Relaxed structures: Bi on ZnTe(001)

The contact is strained to fit the semiconductor's face, in one or more orientations, and the learned potential PET-MAD chose the terminations. DFT then relaxed each cell, with the semiconductor's middle held.

A periodic cell with two interfaces (Bi33Te32Zn28), relaxed in r2SCAN:
93
Lattice="8.6474 0 0 0 8.6474 0 -1.4988 0.866 40.239" pbc="T T T"
Zn 2.162 2.162 0.764
Zn 6.486 2.162 0.764
Zn 2.162 6.486 0.764
Zn 6.486 6.486 0.764
Te 2.162 4.324 2.293
Te 6.486 4.324 2.293
Te 2.162 8.647 2.293
Te 6.486 8.647 2.293
Zn 0 4.324 3.822
Zn 4.324 4.324 3.822
Zn 0 8.647 3.822
Zn 4.324 8.647 3.822
Te 0 2.162 5.35
Te 4.324 2.162 5.35
Te 0 6.486 5.35
Te 4.324 6.486 5.35
Zn 6.488 2.146 6.883
Zn 2.162 2.171 6.881
Zn 2.161 6.471 6.881
Zn 6.488 6.497 6.883
Te 2.158 4.321 8.431
Te 6.514 4.321 8.389
Te 2.146 8.645 8.384
Te 6.506 8.645 8.42
Zn 4.384 4.318 9.908
Zn 4.322 8.643 9.894
Zn -0.034 4.311 9.986
Zn 0.008 8.648 9.981
Te 4.099 2.157 11.421
Te 4.117 6.48 11.427
Te 0.188 2.156 11.514
Te 0.206 6.477 11.498
Bi 6.398 1.72 13.142
Bi 6.437 6.919 13.121
Bi 2.488 2.148 14.73
Bi 6.689 4.324 14.789
Bi 2.521 6.558 14.754
Bi 4.383 8.707 15.87
Bi 4.009 4.345 16.242
Bi 0.033 2.05 16.547
Bi 0.056 6.631 16.553
Bi 0.811 4.335 18.416
Bi 5.38 1.991 18.575
Bi 5.397 6.498 18.596
Bi 1.008 8.661 18.638
Bi 6.927 4.28 20.108
Bi 7.052 8.606 20.221
Bi 3.005 2.205 20.411
Bi 3.01 6.5 20.438
Bi -0.355 6.252 22.439
Bi 3.879 8.706 22.416
Bi -0.314 2.015 22.508
Bi 3.96 4.364 22.47
Bi 1.315 8.521 24.042
Bi 1.374 4.231 24.072
Bi 5.96 2.192 24.327
Bi 5.929 6.495 24.256
Bi 2.45 1.798 26.349
Bi 6.756 4.468 26.396
Bi 2.501 6.131 26.426
Bi 6.772 8.746 26.405
Bi 4.184 4.086 28.031
Bi 4.171 8.453 28.01
Bi 0.029 2.132 28.085
Bi 0.075 6.474 28.157
Te 5.056 5.796 30.329
Te 0.733 9.015 30.326
Te 5.067 1.47 30.35
Te 0.736 4.678 30.36
Zn 7.174 0.747 31.797
Zn 2.946 0.964 31.81
Zn 7.165 5.073 31.796
Zn 2.941 5.291 31.812
Te 7.151 2.941 33.358
Te 2.821 3.106 33.359
Te 7.15 7.265 33.356
Te 2.821 7.431 33.358
Zn 0.663 3.028 34.889
Zn 4.987 3.028 34.889
Zn 0.663 7.352 34.889
Zn 4.987 7.352 34.889
Te 0.663 0.866 36.417
Te 4.987 0.866 36.417
Te 0.663 5.19 36.417
Te 4.987 5.19 36.417
Zn 2.825 0.866 37.946
Zn 7.149 0.866 37.946
Zn 2.825 5.19 37.946
Zn 7.149 5.19 37.946
Te 2.825 3.028 39.475
Te 7.149 3.028 39.475
Te 2.825 7.352 39.475
Te 7.149 7.352 39.475
